Relaxed surfaces of N35Ga2Al33Au5Ag5 (P3m1)

Miller indices refer to the conventional cell with roughly a = 3.1 Å, c = 109.5 Å. A slab's termination, or an adsorbate's site, needn't be the most stable one. Unless it was free, the lattice is the bulk crystal's, which may come from another functional.

A (0001) slab (5 Ag, 33 Al, 5 Au, 2 Ga and 35 N atoms), relaxed in r2SCAN with the first 75 atoms held:
80
Lattice="3.1017 0 0 -1.5509 2.6862 0 0 0 121.9031" pbc="T T F"
Ag 1.551 0.895 11.597
Au 0 0 13.806
Ag 0 1.791 16.025
Au 0 0 18.247
Ag 1.551 0.895 20.457
Au 0 1.791 22.654
Ag 0 0 24.86
N 0 0 27.015
Ga 0 1.791 27.637
N 0 1.791 29.619
Al 0 0 30.193
N 0 0 32.097
Al 0 1.791 32.685
N 0 1.791 34.587
Al 0 0 35.175
N 0 0 37.077
Al 0 1.791 37.666
N 0 1.791 39.568
Al 0 0 40.156
N 0 0 42.058
Al 0 1.791 42.646
N 0 1.791 44.548
Al 0 0 45.136
N 0 0 47.038
Al 0 1.791 47.626
N 0 1.791 49.528
Al 0 0 50.117
N 0 0 52.018
Al 0 1.791 52.607
N 0 1.791 54.508
Al 0 0 55.097
N 0 0 56.998
Al 0 1.791 57.587
N 0 1.791 59.489
Al 0 0 60.077
N 0 0 61.979
Al 0 1.791 62.567
N 0 1.791 64.469
Al 0 0 65.057
N 0 0 66.959
Al 0 1.791 67.547
N 0 1.791 69.449
Al 0 0 70.038
N 0 0 71.939
Al 0 1.791 72.528
N 0 1.791 74.429
Al 0 0 75.018
N 0 0 76.919
Al 0 1.791 77.508
N 0 1.791 79.41
Al 0 0 79.998
N 0 0 81.9
Al 0 1.791 82.488
N 0 1.791 84.39
Al 0 0 84.978
N 0 0 86.88
Al 0 1.791 87.468
N 0 1.791 89.37
Al 0 0 89.959
N 0 0 91.86
Al 0 1.791 92.449
N 0 1.791 94.35
Al 0 0 94.939
N 0 0 96.841
Al 0 1.791 97.429
N 0 1.791 99.331
Al 0 0 99.919
N 0 0 101.821
Al 0 1.791 102.41
N 0 1.791 104.312
Al 0 0 104.9
N 0 0 106.802
Al 0 1.791 107.391
N 0 1.791 109.293
Al 0 0 109.88
Ag 0 0 7.199
Au 0 1.791 9.396
N 0 0 111.78
Ga 0 1.791 112.499
Au 1.551 0.895 114.614
